Relaxed structures from a DFT study of an adatom of S on free-standing monolayer phosphorene

They can include metastable forms and reference structures, such as a clean host or a free molecule. Learned potentials proposed many of the starting structures, and made any amorphous part.

A slab (P144S, charge -1, net moment 1 μB), relaxed in r2SCAN+rVV10:
145
Lattice="19.7268 0 0 0 27.5215 0 0 0 18" pbc="T T F"
P 0 8.763 7.029
P 3.291 8.761 7.031
P 6.581 8.763 7.032
P 9.864 8.76 7.035
P 13.146 8.763 7.033
P 16.436 8.761 7.031
P 1.644 11.882 7.01
P 4.933 11.882 7.01
P 8.221 11.881 7.011
P 11.506 11.881 7.011
P 14.794 11.882 7.01
P 18.083 11.882 7.01
P 0 13.351 7.008
P 3.289 13.351 7.007
P 6.577 13.35 7.007
P 9.864 13.35 7.009
P 13.15 13.35 7.008
P 16.438 13.351 7.008
P 1.643 16.474 7.024
P 4.932 16.473 7.02
P 8.222 16.468 7.019
P 11.505 16.468 7.019
P 14.795 16.473 7.02
P 18.084 16.474 7.024
P 0 17.945 7.042
P 3.288 17.943 7.037
P 6.579 17.939 7.033
P 9.864 17.94 7.032
P 13.148 17.939 7.033
P 16.439 17.943 7.037
P 1.651 2.714 7.145
P 4.935 2.701 7.15
P 8.221 2.693 7.144
P 11.506 2.693 7.144
P 18.076 2.714 7.146
P 0 4.181 7.111
P 3.303 4.183 7.098
P 6.581 4.164 7.114
P 9.864 4.162 7.113
P 13.146 4.164 7.115
P 16.423 4.184 7.099
P 1.645 7.293 7.052
P 4.938 7.294 7.05
P 8.222 7.29 7.053
P 11.506 7.29 7.054
P 14.789 7.294 7.051
P 18.082 7.293 7.052
P 1.635 21.069 7.105
P 4.94 21.054 7.077
P 8.223 21.069 7.084
P 11.504 21.069 7.084
P 14.787 21.054 7.078
P 18.092 21.069 7.105
P 3.293 22.523 7.118
P 6.576 22.532 7.113
P 9.864 22.54 7.115
P 13.151 22.532 7.114
P 16.434 22.523 7.119
P 14.792 2.701 7.151
P 0 22.549 7.167
P 4.917 25.649 7.215
P 8.215 25.649 7.175
P 11.512 25.649 7.176
P 14.81 25.65 7.216
P 6.565 27.112 7.196
P 9.864 27.115 7.178
P 13.162 27.112 7.197
P 1.644 25.64 7.32
P 18.083 25.64 7.32
P 0 27.09 7.317
P 3.272 27.116 7.251
P 16.455 27.116 7.252
P 0 9.603 9.117
P 3.29 9.603 9.119
P 6.577 9.603 9.122
P 9.863 9.603 9.125
P 13.15 9.603 9.123
P 16.437 9.603 9.12
P 1.645 11.069 9.11
P 4.933 11.071 9.111
P 8.22 11.071 9.114
P 11.507 11.071 9.114
P 14.794 11.071 9.111
P 18.082 11.069 9.11
P 0 14.169 9.105
P 3.289 14.169 9.105
P 6.576 14.169 9.105
P 9.863 14.168 9.108
P 13.151 14.169 9.106
P 16.438 14.169 9.105
P 1.645 15.636 9.113
P 4.933 15.637 9.111
P 8.22 15.636 9.112
P 11.507 15.636 9.112
P 14.794 15.637 9.112
P 18.082 15.636 9.113
P 3.293 18.732 9.144
P 6.58 18.734 9.14
P 9.863 18.736 9.14
P 13.147 18.734 9.14
P 16.434 18.732 9.145
P 0 5.044 9.187
P 3.294 5.042 9.179
P 6.578 5.034 9.193
P 9.863 5.031 9.192
P 13.149 5.034 9.194
P 16.433 5.042 9.18
P 1.648 6.508 9.16
P 4.938 6.507 9.16
P 8.222 6.501 9.164
P 11.505 6.501 9.165
P 14.789 6.507 9.161
P 18.079 6.508 9.16
P 0 18.733 9.151
P 1.648 20.198 9.18
P 4.937 20.2 9.161
P 8.221 20.203 9.164
P 11.506 20.203 9.165
P 14.79 20.2 9.162
P 18.079 20.198 9.181
P 3.312 23.262 9.236
P 6.583 23.313 9.23
P 9.863 23.323 9.228
P 13.144 23.313 9.231
P 16.415 23.262 9.237
P 6.577 0.44 9.283
P 9.863 0.429 9.27
P 13.15 0.44 9.284
P 3.297 0.461 9.328
P 16.43 0.461 9.328
P 0 0.603 9.309
P 4.946 1.923 9.27
P 8.225 1.903 9.255
P 11.502 1.903 9.256
P 14.781 1.923 9.271
P 1.715 2.01 9.279
P 18.013 2.01 9.279
P 0 23.281 9.302
P 4.928 24.765 9.287
P 8.219 24.79 9.257
P 11.508 24.79 9.257
P 14.799 24.765 9.288
P 1.677 24.727 9.38
P 18.05 24.727 9.38
S 0.001 27.15 10.993

A slab (P144S, charge -2), relaxed in r2SCAN+rVV10:
145
Lattice="19.7268 0 0 0 27.5215 0 0 0 18" pbc="T T F"
P 6.577 8.75 6.95
P 16.437 8.75 6.949
P 9.867 8.755 6.949
P 13.148 8.755 6.949
P 1.644 11.889 6.947
P 4.933 11.889 6.947
P 8.222 11.889 6.946
P 11.507 11.889 6.947
P 14.792 11.889 6.945
P 18.081 11.889 6.946
P 6.584 4.157 7.045
P 16.43 4.157 7.044
P 1.644 7.279 6.979
P 4.933 7.28 6.974
P 8.224 7.285 6.969
P 11.507 7.283 6.968
P 14.79 7.285 6.969
P 18.082 7.28 6.974
P 0 8.748 6.953
P 3.288 8.749 6.953
P -0.001 13.357 6.964
P 3.288 13.357 6.965
P 6.578 13.357 6.964
P 9.865 13.359 6.964
P 13.149 13.359 6.964
P 16.437 13.357 6.963
P 1.644 16.479 7.027
P 4.935 16.482 7.028
P 8.226 16.479 7.027
P 11.507 16.483 7.028
P 14.789 16.479 7.027
P 18.079 16.482 7.027
P 4.937 2.69 7.106
P 8.221 2.682 7.098
P 11.507 2.673 7.1
P 14.793 2.683 7.098
P 18.077 2.69 7.106
P 0.008 4.144 7.071
P 3.28 4.144 7.071
P 9.867 4.145 7.052
P 13.147 4.145 7.052
P -0.001 17.947 7.07
P 3.289 17.947 7.07
P 6.582 17.946 7.066
P 16.432 17.946 7.065
P 9.866 17.95 7.066
P 13.149 17.951 7.065
P 4.948 21.049 7.142
P 18.068 21.05 7.142
P 1.644 2.668 7.151
P 1.644 21.052 7.158
P 8.226 21.066 7.158
P 11.507 21.069 7.155
P 14.788 21.067 7.156
P 3.294 22.517 7.196
P 6.581 22.528 7.198
P 9.865 22.537 7.191
P 13.149 22.537 7.19
P 16.434 22.528 7.196
P 19.721 22.517 7.196
P 8.211 25.628 7.231
P 11.507 25.624 7.214
P 14.803 25.628 7.229
P 6.563 27.089 7.234
P 9.86 27.09 7.198
P 13.154 27.091 7.197
P 16.451 27.09 7.233
P 4.919 25.622 7.28
P 18.095 25.623 7.28
P -0.001 27.098 7.328
P 3.288 27.097 7.329
P 1.643 25.647 7.359
P -0.002 9.59 9.047
P 3.289 9.59 9.047
P 6.578 9.588 9.047
P 9.864 9.59 9.049
P 13.151 9.59 9.049
P 16.437 9.588 9.046
P 1.644 11.054 9.044
P 4.934 11.054 9.045
P 8.22 11.055 9.046
P 11.507 11.056 9.049
P 14.794 11.055 9.046
P 18.08 11.054 9.044
P 3.292 5.04 9.141
P 6.582 5.036 9.125
P 9.865 5.034 9.13
P 13.149 5.034 9.13
P 16.433 5.036 9.124
P 19.722 5.04 9.141
P 1.644 6.502 9.1
P 4.938 6.503 9.094
P 8.224 6.502 9.09
P 11.507 6.5 9.091
P 14.79 6.502 9.09
P 18.076 6.503 9.093
P -0.002 14.145 9.08
P 3.289 14.145 9.081
P 6.578 14.144 9.082
P 9.864 14.144 9.084
P 13.151 14.144 9.084
P 16.436 14.144 9.081
P 1.644 15.61 9.108
P 4.935 15.61 9.11
P 8.221 15.611 9.113
P 11.507 15.61 9.114
P 14.793 15.611 9.112
P 18.08 15.61 9.109
P 8.227 1.924 9.233
P 11.507 1.916 9.231
P 14.787 1.924 9.232
P 4.956 1.974 9.238
P 18.058 1.975 9.237
P 3.293 18.711 9.193
P 6.583 18.711 9.192
P 9.866 18.717 9.195
P 13.149 18.718 9.194
P 16.431 18.712 9.191
P 19.721 18.711 9.193
P 1.644 20.174 9.233
P 4.94 20.177 9.224
P 8.223 20.183 9.238
P 11.507 20.187 9.236
P 14.792 20.184 9.237
P 18.075 20.177 9.223
P 9.863 0.45 9.278
P 6.573 0.473 9.305
P 13.151 0.45 9.278
P 16.441 0.474 9.304
P 1.644 1.95 9.296
P 3.363 23.223 9.334
P 19.651 23.225 9.334
P 6.59 23.31 9.325
P 9.868 23.33 9.311
P 13.146 23.329 9.31
P 16.424 23.31 9.324
P 8.221 24.793 9.332
P 11.507 24.803 9.32
P 14.793 24.793 9.33
P 3.322 0.508 9.384
P 19.691 0.509 9.383
P 1.645 24.626 9.365
P 4.943 24.775 9.371
P 18.07 24.775 9.371
S 1.64 25.599 11.055

A slab (P144S, charge -2), relaxed in r2SCAN+rVV10:
145
Lattice="19.7268 0 0 0 27.5215 0 0 0 18" pbc="T T F"
P 1.641 11.889 7.11
P 4.929 11.891 7.105
P 8.219 11.892 7.105
P 11.502 11.892 7.105
P 14.791 11.891 7.106
P 18.079 11.889 7.111
P 3.284 13.361 7.098
P 6.574 13.362 7.096
P 9.86 13.365 7.098
P 13.146 13.362 7.097
P 16.436 13.361 7.098
P 19.723 13.359 7.1
P 3.284 8.734 7.217
P 9.86 8.735 7.209
P 16.436 8.734 7.218
P 19.723 8.735 7.22
P 6.587 8.753 7.198
P 13.133 8.753 7.199
P 1.641 16.509 7.165
P 4.933 16.509 7.165
P 8.221 16.506 7.166
P 11.499 16.506 7.166
P 14.787 16.509 7.166
P 18.079 16.509 7.166
P 3.288 17.976 7.232
P 6.58 17.975 7.233
P 9.86 17.979 7.232
P 13.14 17.975 7.234
P 16.432 17.975 7.233
P 19.723 17.977 7.236
P 1.64 7.266 7.329
P 4.945 7.281 7.289
P 8.218 7.269 7.292
P 11.503 7.269 7.293
P 14.776 7.282 7.289
P 18.08 7.266 7.329
P 1.648 21.087 7.432
P 4.957 21.084 7.422
P 8.221 21.129 7.446
P 11.499 21.129 7.446
P 14.762 21.084 7.423
P 18.071 21.087 7.432
P 6.57 22.582 7.549
P 6.571 4.118 7.568
P 9.86 4.108 7.559
P 13.149 4.118 7.568
P 3.299 4.158 7.559
P 16.42 4.157 7.56
P 19.723 4.19 7.601
P 3.307 22.54 7.551
P 16.412 22.539 7.552
P 19.723 22.546 7.57
P 9.86 22.594 7.56
P 13.15 22.582 7.55
P 4.918 2.67 7.699
P 8.21 2.653 7.681
P 11.51 2.653 7.681
P 14.802 2.669 7.7
P 1.623 2.712 7.773
P 18.096 2.712 7.774
P 8.198 25.674 7.755
P 11.522 25.674 7.755
P 6.543 27.136 7.824
P 9.86 27.129 7.777
P 13.178 27.136 7.825
P 1.645 25.594 7.887
P 18.074 25.594 7.888
P 4.869 25.705 7.854
P 14.85 25.703 7.854
P 3.204 27.143 7.95
P 16.514 27.142 7.95
P 19.723 26.978 8.358
P 1.643 11.115 9.232
P 4.933 11.117 9.226
P 8.219 11.117 9.227
P 11.501 11.117 9.227
P 14.787 11.116 9.227
P 18.077 11.115 9.233
P 3.286 14.16 9.21
P 6.573 14.159 9.209
P 9.86 14.157 9.212
P 13.147 14.159 9.211
P 16.434 14.16 9.211
P 19.724 14.162 9.212
P 1.642 15.622 9.242
P 4.93 15.623 9.242
P 8.218 15.621 9.243
P 11.502 15.621 9.244
P 14.79 15.623 9.243
P 18.078 15.622 9.243
P 3.29 9.655 9.278
P 6.577 9.654 9.267
P 9.86 9.654 9.275
P 13.143 9.654 9.268
P 16.43 9.655 9.279
P 19.723 9.655 9.279
P 4.954 6.625 9.443
P 14.766 6.625 9.443
P 3.294 18.669 9.381
P 6.583 18.671 9.382
P 9.86 18.684 9.38
P 13.136 18.671 9.383
P 16.426 18.669 9.382
P 19.723 18.671 9.386
P 1.66 6.623 9.494
P 8.22 6.59 9.451
P 11.499 6.59 9.451
P 18.059 6.623 9.493
P 1.647 20.127 9.473
P 4.94 20.129 9.469
P 8.217 20.145 9.48
P 11.503 20.144 9.481
P 14.78 20.129 9.47
P 18.073 20.127 9.474
P 6.574 5.138 9.582
P 9.86 5.127 9.572
P 13.146 5.138 9.583
P 3.317 5.173 9.58
P 16.404 5.173 9.581
P 19.723 5.171 9.614
P 3.345 23.127 9.724
P 16.375 23.127 9.725
P 19.723 23.125 9.743
P 6.585 23.254 9.714
P 9.86 23.279 9.715
P 13.134 23.254 9.715
P 8.221 1.944 9.828
P 11.499 1.943 9.829
P 8.211 24.741 9.807
P 11.509 24.741 9.807
P 6.57 0.476 9.9
P 9.86 0.466 9.868
P 13.15 0.476 9.901
P 4.947 1.973 9.864
P 14.773 1.973 9.866
P 1.687 24.547 9.876
P 18.032 24.547 9.877
P 4.914 24.68 9.871
P 14.806 24.68 9.871
P 3.22 0.601 10.029
P 16.5 0.602 10.03
P 1.854 2.356 9.968
P 17.865 2.355 9.97
S 19.724 27.023 10.511
P 19.723 1.552 10.904

A slab (P144S, charge -2, net moment 2 μB), relaxed in r2SCAN+rVV10:
145
Lattice="19.7268 0 0 0 27.5215 0 0 0 18" pbc="T T F"
P 3.293 8.772 7.035
P 6.598 8.776 7.029
P 1.638 11.873 6.992
P 4.941 11.879 6.983
P 8.228 11.875 6.981
P 11.512 11.87 6.999
P 14.805 11.864 7.012
P 18.084 11.862 7.001
P 3.287 13.34 6.974
P 6.587 13.347 6.965
P 9.87 13.342 6.97
P 13.16 13.334 6.987
P 16.446 13.335 6.983
P 19.719 13.338 6.977
P 1.631 16.476 6.979
P 4.927 16.47 6.97
P 8.214 16.464 6.96
P 11.504 16.469 6.97
P 14.802 16.474 6.98
P 18.081 16.475 6.976
P 3.28 17.939 6.994
P 6.573 17.936 6.977
P 9.855 17.933 6.974
P 13.152 17.937 6.991
P 16.442 17.947 7
P 19.717 17.948 7
P 8.202 21.037 7.018
P 11.497 21.039 7.026
P 4.906 21.064 7.048
P 9.847 22.503 7.048
P 4.945 2.755 7.112
P 8.231 2.758 7.066
P 6.587 4.227 7.086
P 9.879 4.226 7.116
P 1.65 7.293 7.098
P 4.949 7.312 7.061
P 8.236 7.301 7.065
P 11.523 7.271 7.121
P 13.184 8.716 7.102
P 16.45 8.711 7.108
P 19.704 8.727 7.082
P 9.89 8.753 7.053
P 1.609 21.098 7.09
P 14.816 21.086 7.079
P 18.079 21.1 7.095
P 3.268 22.544 7.115
P 6.565 22.514 7.058
P 13.139 22.519 7.092
P 4.915 25.596 7.117
P 8.213 25.589 7.078
P 6.569 27.06 7.066
P 9.85 27.063 7.104
P 11.503 2.735 7.187
P 3.285 4.211 7.161
P 14.818 7.237 7.194
P 18.082 7.236 7.176
P 16.445 22.574 7.171
P 19.705 22.579 7.178
P 11.506 25.605 7.154
P 3.288 27.086 7.194
P 1.681 2.703 7.294
P 13.207 4.137 7.288
P 1.582 25.686 7.287
P 13.111 27.109 7.293
P 14.807 2.62 7.449
P 19.696 4.088 7.37
P 14.818 25.715 7.36
P 16.479 4.049 7.501
P 18.056 25.765 7.497
P 19.715 27.204 7.454
P 18.1 2.595 7.733
P 16.423 27.208 7.714
P 3.3 9.627 9.117
P 6.589 9.624 9.124
P 9.866 9.621 9.142
P 1.65 11.088 9.105
P 4.946 11.091 9.094
P 8.229 11.091 9.108
P 11.509 11.087 9.114
P 14.806 11.085 9.128
P 18.093 11.088 9.132
P 3.288 14.174 9.064
P 6.581 14.173 9.07
P 9.86 14.176 9.074
P 13.151 14.179 9.073
P 16.444 14.175 9.083
P 19.724 14.172 9.08
P 1.64 15.637 9.072
P 4.935 15.637 9.065
P 8.219 15.643 9.072
P 11.503 15.642 9.068
P 14.8 15.64 9.074
P 18.084 15.64 9.082
P 3.282 18.728 9.102
P 6.571 18.724 9.097
P 9.848 18.72 9.094
P 13.141 18.728 9.098
P 16.435 18.727 9.122
P 19.718 18.727 9.124
P 4.929 20.192 9.126
P 8.211 20.191 9.12
P 11.489 20.187 9.113
P 14.788 20.19 9.146
P 6.609 0.406 9.156
P 9.771 0.404 9.201
P 5.027 1.89 9.198
P 8.192 1.89 9.16
P 9.846 5.043 9.227
P 3.323 5.082 9.239
P 6.592 5.052 9.195
P 4.969 6.537 9.179
P 8.223 6.524 9.194
P 11.488 6.511 9.243
P 1.696 6.574 9.226
P 0.008 9.622 9.161
P 13.157 9.624 9.163
P 16.452 9.622 9.178
P 1.636 20.191 9.155
P 18.076 20.193 9.168
P 13.093 23.239 9.215
P 3.303 23.304 9.233
P 6.577 23.291 9.183
P 9.825 23.275 9.178
P 11.468 24.731 9.235
P 4.949 24.769 9.216
P 8.208 24.762 9.192
P 3.452 0.396 9.273
P 11.342 1.9 9.27
P 13.136 5.049 9.347
P 14.783 6.527 9.337
P 18.111 6.544 9.335
P 0.015 23.284 9.333
P 16.417 23.268 9.32
P 1.656 24.765 9.346
P 12.902 0.402 9.383
P 1.897 1.899 9.392
P 0.064 5.12 9.389
P 14.732 24.69 9.368
P 16.451 5.081 9.494
P 18.077 24.731 9.489
P 0.268 0.479 9.576
P 14.539 1.82 9.553
P 15.849 0.106 9.878
P 18.678 2.18 9.913
S 17.268 1.112 11.04

A slab (P144S), relaxed in rev-vdW-DF2:
145
Lattice="19.8523 0 0 0 27.2467 0 0 0 18" pbc="T T F"
P 0 8.689 7.037
P 3.312 8.689 7.04
P 6.623 8.69 7.041
P 9.926 8.687 7.043
P 13.23 8.69 7.041
P 16.54 8.689 7.04
P 1.654 11.742 7.017
P 4.963 11.742 7.016
P 8.272 11.741 7.016
P 11.581 11.741 7.016
P 14.89 11.742 7.016
P 18.198 11.742 7.017
P 0 13.237 7.014
P 3.309 13.237 7.013
P 6.617 13.236 7.013
P 9.926 13.235 7.013
P 13.235 13.236 7.013
P 16.544 13.237 7.014
P 1.652 16.293 7.043
P 4.962 16.291 7.037
P 8.273 16.284 7.034
P 11.579 16.284 7.034
P 14.891 16.291 7.037
P 18.2 16.293 7.043
P 6.623 4.132 7.142
P 9.926 4.128 7.142
P 13.229 4.132 7.142
P 0 4.161 7.129
P 3.329 4.164 7.121
P 16.523 4.164 7.121
P 1.657 7.196 7.068
P 4.969 7.196 7.066
P 8.273 7.192 7.068
P 11.579 7.192 7.068
P 14.884 7.196 7.066
P 18.196 7.196 7.068
P 0 17.789 7.068
P 3.307 17.786 7.061
P 6.62 17.78 7.055
P 9.926 17.78 7.053
P 13.232 17.78 7.055
P 16.545 17.786 7.061
P 1.641 20.838 7.149
P 4.972 20.819 7.115
P 8.274 20.842 7.121
P 11.578 20.842 7.121
P 14.881 20.819 7.116
P 18.211 20.838 7.149
P 4.964 2.647 7.186
P 8.272 2.635 7.182
P 11.58 2.635 7.182
P 14.889 2.647 7.186
P 1.665 2.671 7.17
P 18.188 2.671 7.171
P 0 22.347 7.222
P 3.313 22.311 7.156
P 6.614 22.327 7.159
P 9.926 22.336 7.16
P 13.238 22.327 7.159
P 16.539 22.311 7.156
P 8.265 25.369 7.223
P 11.588 25.369 7.224
P 6.603 26.857 7.245
P 9.926 26.859 7.226
P 13.249 26.857 7.245
P 4.945 25.367 7.267
P 14.907 25.367 7.267
P 0 26.816 7.322
P 3.287 26.854 7.303
P 16.565 26.854 7.303
P 1.655 25.348 7.394
P 18.197 25.348 7.394
P 1.655 10.978 9.147
P 4.964 10.98 9.146
P 8.272 10.981 9.146
P 11.58 10.981 9.146
P 14.888 10.98 9.147
P 18.198 10.978 9.147
P 0 14.001 9.144
P 3.309 14.001 9.143
P 6.617 14.002 9.141
P 9.926 13.999 9.142
P 13.235 14.002 9.141
P 16.543 14.001 9.143
P 0 4.977 9.235
P 3.315 4.978 9.23
P 6.62 4.967 9.245
P 9.926 4.963 9.245
P 13.232 4.967 9.245
P 16.537 4.978 9.23
P 1.657 6.468 9.208
P 4.971 6.466 9.207
P 8.274 6.458 9.209
P 11.578 6.458 9.209
P 14.881 6.466 9.207
P 18.195 6.467 9.208
P 0 9.486 9.154
P 3.31 9.487 9.157
P 6.619 9.488 9.158
P 9.926 9.488 9.16
P 13.233 9.488 9.158
P 16.542 9.487 9.157
P 1.655 15.493 9.16
P 4.963 15.494 9.155
P 8.273 15.492 9.152
P 11.58 15.492 9.152
P 14.889 15.494 9.155
P 18.198 15.493 9.16
P 0 18.515 9.212
P 3.313 18.515 9.202
P 6.623 18.515 9.193
P 9.926 18.519 9.192
P 13.229 18.515 9.194
P 16.539 18.515 9.202
P 4.969 20.006 9.226
P 8.273 20.011 9.226
P 11.579 20.011 9.226
P 14.883 20.006 9.227
P 9.926 0.404 9.345
P 0 0.602 9.326
P 4.974 1.928 9.337
P 8.276 1.904 9.325
P 11.576 1.904 9.325
P 14.879 1.928 9.337
P 1.722 2.024 9.336
P 18.13 2.024 9.336
P 1.658 20.005 9.253
P 18.194 20.005 9.253
P 3.334 22.992 9.306
P 16.518 22.992 9.306
P 6.625 23.052 9.306
P 9.926 23.066 9.303
P 13.227 23.052 9.306
P 8.269 24.557 9.334
P 11.583 24.557 9.334
P 3.311 0.444 9.403
P 6.615 0.417 9.358
P 13.238 0.417 9.358
P 16.542 0.444 9.403
P 0 23.01 9.394
P 4.955 24.525 9.367
P 14.897 24.525 9.368
P 1.69 24.483 9.49
P 18.162 24.483 9.49
S 0.001 26.805 10.987
